Relaxed structures from a DFT study of these cases:
- an O vacancy with added H near the interface of amorphous HfO2 on amorphous In3GaZn2O8
- an O vacancy near the interface of amorphous HfO2 on amorphous In3GaZn2O8

They can include metastable forms and reference structures, such as a clean host or a free molecule. Learned potentials proposed many of the starting structures, and made any amorphous part.

A periodic cell (Ga10HHf40In30O159Zn20, charge +3), relaxed in HSE06:
260
Lattice="11 0 0 0 11 0 0 0 26.6804" pbc="T T T"
O 4.309 5.796 0.338
In 1.703 9.258 0.274
O 5.053 0.021 0.527
O 3.461 8.297 0.731
Ga 0.81 4.083 0.76
O 10.489 5.399 0.913
In 9.628 1.823 0.957
Zn 5.057 1.881 1.102
O 0.393 7.79 1.119
O 7.012 5.308 1.43
Zn 6.886 7.397 1.434
O 7.423 9.678 1.479
O 8.841 7.355 1.57
In 9.599 9.397 1.795
In 1.885 0.956 1.94
O 0.573 2.594 1.905
O 0.682 10.224 1.904
O 1.921 5.062 1.982
In 4.841 9.521 1.972
In 3.649 6.531 2.132
Zn 7.2 0.409 2.324
In 8.876 5.27 2.348
O 3.548 2.161 2.428
Zn 5.91 4.126 2.431
Ga 0.717 6.462 2.402
O 9.22 0.414 2.477
O 6.419 2.277 2.528
O 9.158 3.215 2.792
O 5.371 7.628 2.775
O 3.103 10.424 2.922
Zn 3.007 3.82 3.272
O 2.097 7.357 3.28
O 4.596 5.034 3.459
O 5.76 10.694 3.572
O 10.483 5.951 3.659
In 1.524 9.257 3.679
Zn 4.218 0.863 3.823
O 10.245 9.097 3.893
Zn 7.744 2.447 3.967
In 10.983 3.384 3.999
O 0.648 1.302 4.286
O 7.889 5.617 4.26
In 9.935 0.129 4.489
In 5.769 6.559 4.669
In 9.225 7.382 4.666
O 1.843 3.954 4.783
O 7.996 0.663 4.937
O 7.271 8.076 4.907
In 6.63 9.917 5.333
O 3.477 1.334 5.498
O 7.066 3.087 5.702
O 9.793 3.666 5.674
O 3.827 6.881 5.674
O 1.857 9.316 5.733
Ga 8.09 4.652 5.872
In 1.528 1.13 6.2
In 2.615 5.23 6.213
O 4.743 9.699 6.343
O 6.325 5.503 6.386
O 10.648 0.028 6.501
Ga 3.352 8.454 6.481
O 9.909 7.879 6.559
Ga 4.258 0.404 6.876
In 7.638 1.403 6.911
Zn 5.513 3.581 6.88
Zn 0.3 9.161 6.91
O 7.463 10.342 7.233
O 5.584 1.532 7.427
O 3.843 4.237 7.516
O 8.801 5.285 7.507
O 1.037 5.459 7.497
In 10.573 3.943 7.659
O 2.753 0.296 7.918
O 0.84 2.212 7.911
Ga 9.194 7.013 7.962
O 9.043 2.247 8.126
Zn 6.455 6.016 8.199
O 2.841 8.086 8.227
In 10.359 0.581 8.53
O 7.594 7.553 8.815
O 0.465 9.743 8.817
O 6.353 4.039 8.854
Zn 1.541 6.686 8.936
In 7.071 9.683 9.127
Zn 2.203 1.878 9.274
O 10.464 6.963 9.321
Zn 5.429 1.254 9.4
In 4.336 4.449 9.545
In 2.62 9.753 9.466
O 5.023 10.292 9.664
O 7.28 1.084 9.834
In 8.009 3.259 9.786
O 10.039 4.139 9.803
O 4.016 2.421 9.87
O 5.36 6.411 9.885
O 9.072 9.947 9.858
Ga 10.568 8.749 10.219
O 2.719 5.694 10.257
O 10.479 1.121 10.516
O 2.365 0.374 10.741
O 1.383 8.124 10.686
Ga 9.831 5.778 10.769
In 7.096 7.058 10.983
O 1.699 2.957 11.157
O 8.028 5.175 11.21
In 3.916 7.139 11.188
In 8.619 0.471 11.278
O 9.205 7.516 11.346
O 6.786 9.164 11.369
In 10.658 2.962 11.556
Ga 5.189 10.129 11.582
O 3.65 9.071 11.748
Zn 0.808 0.319 11.826
O 8.543 2.55 11.813
In 3.517 1.941 11.871
O 4.096 4.095 12.063
In 2.072 4.786 12.082
O 5.411 0.947 12.226
O 10.917 5.129 12.179
O 10.799 9.641 12.154
O 5.63 6.726 12.638
In 1.559 8.347 12.732
Zn 8.045 4.099 12.917
O 10.924 1.486 13.126
O 2.766 6.565 13.143
In 9.449 8.429 13.126
Ga 5.071 5.05 13.254
O 2.673 1.022 13.566
O 8.206 0.079 13.725
O 6.343 3.802 13.77
O 0.008 7.337 13.834
O 5.287 10.039 13.763
O 1.332 3.876 13.979
Zn 5.973 8.181 13.954
H 8.01 10.175 14.063
Hf 6.147 0.787 14.166
O 7.893 8.19 14.331
Zn 3.396 10.373 14.333
O 9.194 4.577 14.397
Hf 0.049 5.444 14.411
O 2.312 8.757 14.646
Zn 9.872 0.72 14.662
Hf 1.248 1.984 14.693
O 4.42 5.287 15
O 4.957 1.92 15.234
Hf 3.184 6.999 15.35
O 0.527 10.915 15.367
O 10.387 2.369 15.603
Zn 8.326 6.781 15.62
O 4.95 8.026 15.622
Hf 5.784 3.898 15.789
O 1.554 5.872 15.849
O 6.506 10.832 16.043
O 7.494 2.524 16.098
O 10.022 5.95 16.22
O 2.418 2.342 16.326
O 7.047 5.356 16.317
O 3.213 10.695 16.275
Hf 9.188 3.826 16.411
Hf 1.405 9.724 16.706
Hf 4.175 1.273 17.028
O 7.612 7.92 17.09
O 2.492 7.869 17.228
Hf 5.822 9.005 17.178
O 10.792 8.334 17.346
Hf 7.676 0.923 17.445
O 4.717 3.418 17.385
O 0.06 4.094 17.538
Hf 0.637 6.453 17.644
O 9.379 10.724 17.551
Hf 1.906 3.372 17.953
O 9.174 2.113 18.228
O 8.558 4.621 18.165
Hf 7.075 6.062 18.344
Hf 9.026 8.842 18.332
O 5.897 1.301 18.367
O 5.308 7.472 18.378
O 1.273 10.745 18.424
O 4.507 9.995 18.454
O 7.2 10.045 18.58
O 2.13 5.223 18.699
O 3.307 2.003 18.763
O 0.83 2.178 19.136
Hf 10.45 0.603 19.202
O 5.928 4.914 19.336
Hf 9.99 3.71 19.443
Hf 3.616 8.188 19.418
Hf 5.218 3.094 19.519
O 10.65 5.901 19.453
O 8.336 7.213 19.48
O 1.489 7.764 19.713
O 10.005 9.564 19.931
Hf 5.847 10.722 20.093
Hf 2.451 0.742 20.165
O 6.803 2.523 20.521
Hf 1.489 5.829 20.644
O 3.6 6.595 20.634
O 9.782 1.969 20.671
O 8.643 4.549 20.684
O 2.678 9.766 20.723
O 4.475 1.072 20.754
O 5.008 9.05 20.879
O 0.586 0.228 20.982
O 0.418 4.045 21.026
O 4.245 3.737 21.171
Hf 9.27 6.366 21.153
Hf 0.677 9.111 21.192
O 7.272 10.664 21.422
O 2.243 1.973 21.759
O 0.083 7.026 21.836
Hf 7.483 3.542 22.044
Hf 0.237 2.183 22.111
O 8.024 7.627 22.1
Hf 4.358 5.542 22.26
O 6.374 5.237 22.409
O 2.225 5.683 22.527
Hf 3.862 9.168 22.633
Hf 4.128 2.191 22.694
Hf 8.183 9.54 22.691
O 1.93 8.6 22.807
O 10.202 9.427 22.773
O 8.828 5.349 23.047
O 4.173 0.065 23.128
O 6.179 2.387 23.252
O 8.918 2.625 23.26
O 4.765 7.409 23.258
O 0.56 0.714 23.71
O 4.014 4.088 23.652
O 0.417 3.29 23.822
Hf 7.248 6.599 23.819
Hf 1.338 6.902 23.852
O 8.609 10.921 24.249
O 7.265 8.652 24.277
O 3.201 1.855 24.58
Hf 9.704 4.242 24.569
Hf 7.529 1.703 24.669
Hf 10.503 10.266 24.693
O 3.728 9.223 24.848
O 6.125 0.211 24.934
O 10.918 5.94 24.898
O 5.739 5.843 25.014
O 2.796 6.337 25.044
O 0.585 8.53 25.238
Hf 4.116 0.139 25.282
Hf 1.152 1.925 25.261
O 7.997 3.529 25.438
O 8.421 6.234 25.467
Hf 3.825 4.359 25.627
Hf 4.475 7.42 25.625
Hf 7.28 9.916 26.095
O 10.844 0.579 26.188
O 10.562 3.131 26.202
O 9.285 9.161 26.214
O 2.132 3.535 26.278
Zn 6.738 4.693 26.307
O 5.243 3.214 26.424
Hf 10.012 7.128 26.371
O 2.37 0.311 26.511
O 7.945 0.985 26.618
O 6.034 8.322 26.571

A periodic cell (Ga10HHf40In30O159Zn20, charge +2, net moment 1 μB), relaxed in HSE06:
260
Lattice="11 0 0 0 11 0 0 0 26.6804" pbc="T T T"
O 4.322 5.792 0.334
In 1.705 9.25 0.265
O 5.045 0.027 0.53
O 3.462 8.293 0.729
Ga 0.818 4.076 0.756
In 9.641 1.816 0.946
O 10.497 5.397 0.917
Zn 5.046 1.886 1.089
O 0.394 7.791 1.126
O 7.016 5.311 1.428
Zn 6.891 7.398 1.422
O 7.419 9.668 1.472
O 8.845 7.354 1.585
In 9.599 9.398 1.784
In 1.891 0.952 1.915
O 0.579 2.59 1.911
O 0.682 10.225 1.9
O 1.927 5.064 1.974
In 4.845 9.519 1.961
In 3.646 6.534 2.117
Zn 7.193 0.417 2.273
In 8.881 5.27 2.342
O 3.544 2.166 2.42
Zn 5.894 4.133 2.406
Ga 0.717 6.456 2.402
O 9.216 0.415 2.471
O 6.416 2.284 2.505
O 9.164 3.219 2.795
O 5.371 7.628 2.771
O 3.102 10.419 2.913
Zn 2.998 3.824 3.267
O 2.098 7.354 3.282
O 4.592 5.037 3.453
O 5.759 10.707 3.56
O 10.488 5.941 3.665
In 1.522 9.256 3.675
Zn 4.206 0.862 3.809
Zn 7.737 2.445 3.934
O 10.242 9.098 3.885
In 10.974 3.378 4.013
O 0.629 1.306 4.309
O 7.899 5.628 4.257
In 9.931 0.124 4.484
In 9.217 7.388 4.648
In 5.757 6.57 4.66
O 1.831 3.972 4.772
O 7.99 0.662 4.919
O 7.262 8.085 4.913
In 6.617 9.928 5.328
O 3.424 1.327 5.468
O 7.052 3.104 5.66
O 9.779 3.615 5.705
O 3.816 6.889 5.679
O 1.829 9.316 5.736
Ga 8.091 4.654 5.858
In 1.489 1.123 6.231
In 2.6 5.241 6.208
O 4.718 9.695 6.311
O 6.32 5.513 6.37
O 10.605 0.03 6.519
O 9.892 7.885 6.543
Ga 3.325 8.457 6.49
Ga 4.219 0.395 6.826
In 7.641 1.433 6.856
Zn 5.507 3.613 6.856
Zn 0.278 9.166 6.927
O 5.565 1.547 7.337
O 7.4 10.385 7.251
O 3.833 4.243 7.5
O 8.801 5.271 7.488
O 1.026 5.475 7.491
In 10.57 3.956 7.683
O 2.75 0.298 7.918
O 0.795 2.212 7.926
Ga 9.181 7.002 7.938
O 8.919 2.191 8.238
Zn 6.402 6.032 8.187
O 2.822 8.101 8.236
In 10.299 0.562 8.564
O 6.339 4.058 8.832
O 7.584 7.527 8.785
O 0.444 9.74 8.835
Zn 1.512 6.698 8.95
In 7.052 9.587 9.112
Zn 5.315 1.236 9.23
Zn 2.138 1.898 9.329
O 10.443 6.984 9.29
In 4.318 4.456 9.538
In 2.589 9.749 9.509
O 5.089 10.339 9.632
In 8.013 3.389 9.831
O 10.048 4.195 9.797
O 9.018 10.071 9.768
O 3.997 2.434 9.866
O 5.33 6.415 9.86
O 7.051 1.358 10.223
O 2.694 5.676 10.245
Ga 10.52 8.769 10.23
O 10.524 1.168 10.521
O 2.369 0.409 10.73
O 1.333 8.084 10.692
Ga 9.84 5.857 10.776
In 7.053 7.042 11.021
H 6.525 1.419 11.065
O 1.696 2.959 11.171
O 8.042 5.23 11.21
In 3.856 7.151 11.162
O 9.207 7.619 11.316
O 6.737 9.096 11.294
In 8.763 0.464 11.428
In 10.667 3.006 11.59
O 3.609 9.114 11.577
Ga 5.193 10.112 11.584
O 8.594 2.649 11.825
Zn 0.856 0.367 11.888
In 3.558 1.942 11.89
O 4.088 4.082 12.075
In 2.067 4.786 12.098
O 10.8 9.686 12.106
O 5.472 0.937 12.236
O 10.913 5.194 12.166
O 5.504 6.743 12.591
In 1.429 8.312 12.75
Zn 8.056 4.14 12.954
O 2.687 6.582 13.133
In 9.288 8.641 13.115
O 10.858 1.476 13.159
Ga 5.019 5.081 13.273
O 2.638 1.003 13.529
O 5.235 9.95 13.688
O 6.37 3.977 13.805
O 10.829 7.419 13.833
O 1.277 3.902 13.943
Zn 5.916 8.124 13.979
O 7.795 7.865 14.164
Hf 6.183 0.633 14.288
O 9.2 4.592 14.425
Hf 0.009 5.514 14.395
Zn 3.36 10.371 14.352
O 2.269 8.759 14.621
Hf 1.231 2.012 14.705
Zn 9.85 0.737 14.766
O 8.034 0.426 15.044
O 4.349 5.316 15.003
O 5.016 1.981 15.147
Hf 3.149 7.016 15.357
O 0.539 10.952 15.384
Zn 8.303 6.735 15.608
O 4.91 8.022 15.647
O 10.458 2.445 15.65
Hf 5.778 3.936 15.809
O 1.512 5.898 15.823
O 10.014 5.949 16.244
O 5.907 10.877 16.224
O 2.444 2.372 16.278
O 7.456 2.738 16.273
O 3.138 10.711 16.292
Hf 9.226 3.848 16.441
O 6.959 5.447 16.376
Hf 1.378 9.734 16.716
Hf 4.29 1.22 16.956
O 7.613 7.946 17.066
Hf 7.741 0.895 17.235
O 2.477 7.861 17.231
Hf 5.79 8.964 17.215
O 4.67 3.41 17.382
O 10.787 8.307 17.365
O 0.107 4.12 17.591
Hf 0.635 6.427 17.647
O 9.433 10.707 17.565
Hf 1.976 3.341 17.941
O 9.186 2.09 18.194
O 8.596 4.659 18.194
Hf 9.027 8.833 18.326
O 5.976 1.313 18.351
Hf 7.072 6.053 18.362
O 5.293 7.439 18.425
O 4.486 9.962 18.514
O 7.21 10.05 18.5
O 1.266 10.703 18.464
O 3.341 1.925 18.72
O 2.157 5.212 18.705
O 0.86 2.152 19.122
Hf 10.445 0.594 19.202
O 5.957 4.865 19.344
Hf 10.014 3.699 19.436
Hf 3.619 8.192 19.441
Hf 5.242 3.043 19.489
O 10.667 5.905 19.486
O 8.342 7.22 19.489
O 1.501 7.759 19.741
O 10.001 9.548 19.95
Hf 5.889 10.745 20.043
Hf 2.468 0.714 20.13
O 6.81 2.49 20.549
Hf 1.508 5.814 20.64
O 4.5 1.062 20.743
O 9.797 1.967 20.669
O 8.678 4.535 20.711
O 3.612 6.59 20.66
O 2.69 9.754 20.751
O 5.039 9.065 20.898
O 0.598 0.22 20.988
O 0.45 4.021 21.021
Hf 9.285 6.364 21.145
O 4.268 3.718 21.162
Hf 0.684 9.107 21.192
O 7.313 10.651 21.381
O 2.269 1.953 21.739
O 0.093 7.011 21.862
Hf 7.485 3.53 22.035
Hf 0.272 2.169 22.084
O 8.033 7.623 22.103
Hf 4.371 5.52 22.249
O 6.388 5.236 22.404
O 2.235 5.66 22.532
Hf 3.881 9.165 22.618
Hf 4.141 2.177 22.672
Hf 8.191 9.538 22.674
O 1.941 8.589 22.817
O 10.207 9.42 22.781
O 4.192 0.059 23.129
O 8.838 5.357 23.067
O 6.186 2.385 23.272
O 8.909 2.621 23.271
O 4.772 7.398 23.272
O 4.021 4.073 23.647
O 0.575 0.698 23.71
O 0.422 3.272 23.813
Hf 7.255 6.6 23.812
Hf 1.342 6.89 23.832
O 7.266 8.655 24.27
O 8.61 10.918 24.251
O 3.203 1.845 24.571
Hf 9.714 4.228 24.556
Hf 7.533 1.707 24.674
Hf 10.507 10.261 24.685
O 6.131 0.207 24.941
O 10.924 5.93 24.902
O 3.732 9.221 24.852
O 5.746 5.831 25.009
O 2.799 6.326 25.047
Hf 1.161 1.919 25.249
O 0.581 8.52 25.241
Hf 4.122 0.135 25.271
O 8.022 3.522 25.464
O 8.414 6.253 25.482
Hf 3.831 4.357 25.617
Hf 4.479 7.412 25.603
Hf 7.287 9.903 26.079
O 10.847 0.579 26.185
O 10.58 3.131 26.203
O 9.291 9.157 26.218
O 2.146 3.524 26.281
Zn 6.753 4.699 26.299
O 5.254 3.218 26.42
Hf 10.022 7.121 26.364
O 2.372 0.303 26.506
O 7.946 0.975 26.631
O 6.032 8.319 26.565

A periodic cell (Ga10HHf40In30O159Zn20, charge +1), relaxed in HSE06:
260
Lattice="11 0 0 0 11 0 0 0 26.6804" pbc="T T T"
O 4.323 5.801 0.329
In 1.705 9.25 0.251
O 5.037 0.039 0.521
O 3.462 8.298 0.719
Ga 0.819 4.08 0.757
In 9.643 1.821 0.95
O 10.499 5.404 0.923
Zn 5.045 1.893 1.085
O 0.394 7.797 1.121
O 7.024 5.319 1.422
Zn 6.889 7.403 1.413
O 7.415 9.676 1.461
O 8.844 7.36 1.572
In 9.584 9.408 1.782
In 1.897 0.961 1.881
O 0.577 2.59 1.91
In 4.844 9.523 1.945
O 0.667 10.242 1.873
O 1.928 5.069 1.973
In 3.647 6.539 2.115
Zn 7.189 0.429 2.257
O 3.541 2.177 2.41
Zn 5.894 4.134 2.381
In 8.881 5.279 2.35
Ga 0.716 6.46 2.397
O 9.206 0.425 2.482
O 6.422 2.292 2.502
O 9.161 3.226 2.805
O 5.374 7.633 2.762
O 3.092 10.428 2.881
Zn 2.999 3.829 3.278
O 2.094 7.373 3.263
O 4.599 5.034 3.435
O 5.751 10.717 3.537
In 1.495 9.275 3.633
O 10.486 5.959 3.665
Zn 4.189 0.86 3.799
O 10.22 9.105 3.875
Zn 7.729 2.448 3.951
In 10.968 3.38 4.029
O 0.597 1.314 4.331
O 7.9 5.624 4.267
In 9.91 0.121 4.509
In 5.769 6.556 4.656
In 9.221 7.39 4.67
O 1.822 4 4.77
O 7.968 0.659 4.942
O 7.263 8.09 4.897
In 6.6 9.927 5.31
O 3.397 1.359 5.443
O 3.811 6.88 5.611
O 7.046 3.101 5.68
O 9.776 3.618 5.718
O 1.802 9.353 5.678
Ga 8.093 4.653 5.879
In 1.459 1.121 6.246
In 2.591 5.252 6.231
O 4.681 9.721 6.231
O 6.332 5.521 6.385
Ga 3.307 8.464 6.382
O 10.578 0.018 6.545
O 9.914 7.88 6.557
Ga 4.197 0.416 6.788
In 7.596 1.416 6.887
Zn 5.51 3.624 6.876
Zn 0.304 9.162 6.941
O 7.299 10.372 7.266
O 5.526 1.547 7.37
O 3.838 4.254 7.501
O 8.825 5.285 7.493
O 1.019 5.47 7.52
In 10.556 3.951 7.718
O 2.722 0.298 7.87
O 0.767 2.2 7.952
Ga 9.211 7.005 7.967
O 2.776 8.106 8.091
O 8.887 2.196 8.239
Zn 6.411 6.04 8.215
In 10.242 0.554 8.593
O 7.6 7.518 8.776
O 6.346 4.068 8.855
O 0.418 9.709 8.858
Zn 1.57 6.687 8.976
In 6.973 9.547 9.129
Zn 5.258 1.159 9.261
O 10.484 7.029 9.348
Zn 2.112 1.905 9.357
In 2.575 9.74 9.421
In 4.335 4.437 9.554
O 8.947 10.075 9.706
O 4.935 10.263 9.681
O 10.011 4.196 9.82
O 3.982 2.415 9.874
In 7.989 3.334 9.88
O 5.301 6.458 9.859
O 7.014 1.3 10.23
Ga 10.337 8.818 10.174
O 2.719 5.566 10.254
O 10.424 1.136 10.555
O 1.839 8.006 10.607
O 2.379 0.367 10.7
Ga 9.803 5.869 10.809
H 6.496 1.37 11.076
In 7.006 7.014 11.096
In 3.794 7.223 11.128
O 1.653 2.904 11.182
O 8.015 5.214 11.231
O 6.647 9.059 11.235
O 9.132 7.635 11.307
In 8.711 0.371 11.595
In 10.629 2.978 11.62
Ga 5.16 10.095 11.667
Zn 0.824 0.323 11.809
In 3.542 1.897 11.903
O 8.557 2.63 11.869
O 10.992 9.528 11.857
O 4.066 4.009 12.127
In 2.062 4.743 12.097
O 3.662 9.104 12.067
O 10.911 5.208 12.156
O 5.457 0.915 12.26
O 5.411 6.71 12.59
In 1.481 8.31 12.728
Zn 8.063 4.16 12.978
In 9.214 8.822 13.055
O 10.889 1.414 13.152
O 2.553 6.516 13.235
Ga 4.992 5.047 13.285
O 2.668 0.975 13.558
O 6.379 3.989 13.827
O 10.772 7.509 13.782
O 5.397 9.959 13.803
O 1.242 3.897 13.942
O 7.789 7.715 14.016
Zn 5.925 8.075 13.989
Hf 6.246 0.658 14.319
Zn 3.422 10.289 14.28
O 9.251 4.607 14.413
Hf 0.033 5.608 14.359
Hf 1.242 2.005 14.687
O 2.24 8.742 14.691
Zn 9.867 0.702 14.763
O 4.344 5.3 15.02
O 8.064 0.463 15.162
O 5.044 1.997 15.169
Hf 3.147 6.996 15.363
O 0.552 10.948 15.399
O 10.463 2.425 15.645
Zn 8.313 6.75 15.553
O 4.91 8.012 15.658
Hf 5.791 3.947 15.828
O 1.509 5.901 15.845
O 10.028 5.98 16.229
O 2.449 2.358 16.274
O 7.479 2.783 16.307
O 3.181 10.698 16.261
O 5.931 10.911 16.266
Hf 9.276 3.867 16.411
O 6.955 5.483 16.369
Hf 1.426 9.732 16.681
Hf 4.296 1.218 16.944
O 7.637 7.983 17.026
Hf 5.804 8.98 17.197
Hf 7.76 0.92 17.256
O 2.514 7.84 17.284
O 4.648 3.435 17.391
O 10.813 8.318 17.368
O 0.125 4.128 17.585
Hf 0.64 6.437 17.648
O 9.451 10.72 17.584
Hf 2.002 3.346 17.928
O 9.217 2.099 18.214
O 8.623 4.673 18.177
Hf 7.092 6.063 18.34
Hf 9.046 8.845 18.308
O 5.977 1.332 18.367
O 5.324 7.457 18.427
O 4.491 9.967 18.517
O 7.224 10.056 18.513
O 1.301 10.71 18.459
O 3.354 1.928 18.72
O 2.166 5.212 18.717
O 0.881 2.165 19.123
Hf 10.476 0.598 19.192
O 5.983 4.868 19.326
Hf 10.024 3.702 19.423
Hf 3.619 8.188 19.404
Hf 5.248 3.052 19.477
O 10.675 5.905 19.492
O 8.361 7.231 19.473
O 1.498 7.757 19.751
O 10.017 9.548 19.95
Hf 5.901 10.747 20.035
Hf 2.486 0.708 20.114
O 6.816 2.503 20.553
Hf 1.516 5.814 20.635
O 4.511 1.067 20.745
O 9.816 1.967 20.674
O 8.69 4.539 20.707
O 3.621 6.602 20.654
O 2.705 9.745 20.744
O 5.059 9.073 20.899
O 0.62 0.222 20.986
O 0.459 4.025 21.026
Hf 9.293 6.37 21.128
O 4.276 3.729 21.157
Hf 0.693 9.11 21.183
O 7.321 10.671 21.388
O 2.285 1.957 21.731
O 0.093 7.011 21.872
Hf 7.494 3.54 22.029
Hf 0.292 2.176 22.067
O 8.038 7.629 22.093
Hf 4.376 5.527 22.237
O 6.393 5.245 22.396
O 2.244 5.665 22.53
Hf 3.891 9.168 22.596
Hf 4.149 2.182 22.66
Hf 8.199 9.544 22.663
O 1.948 8.592 22.815
O 10.213 9.428 22.779
O 4.195 0.062 23.123
O 8.84 5.363 23.066
O 6.191 2.395 23.275
O 8.908 2.628 23.276
O 4.78 7.403 23.27
O 4.028 4.081 23.643
O 0.585 0.701 23.707
O 0.423 3.276 23.81
Hf 7.258 6.607 23.8
Hf 1.341 6.895 23.82
O 8.612 10.923 24.25
O 7.273 8.662 24.262
O 3.208 1.855 24.566
Hf 9.717 4.234 24.551
Hf 7.538 1.716 24.669
Hf 10.511 10.271 24.677
O 3.733 9.226 24.847
O 6.135 0.214 24.937
O 10.927 5.935 24.903
O 5.751 5.838 25.004
O 2.799 6.331 25.042
Hf 1.162 1.929 25.24
O 0.581 8.526 25.235
Hf 4.124 0.139 25.257
O 8.029 3.526 25.469
O 8.415 6.262 25.477
Hf 3.833 4.365 25.61
Hf 4.479 7.418 25.59
Hf 7.292 9.908 26.066
O 10.843 0.594 26.177
O 10.584 3.141 26.203
O 9.294 9.164 26.213
O 2.151 3.527 26.282
Zn 6.761 4.713 26.291
O 5.258 3.233 26.426
Hf 10.021 7.127 26.361
O 2.368 0.305 26.489
O 7.948 0.98 26.631
O 6.032 8.328 26.555
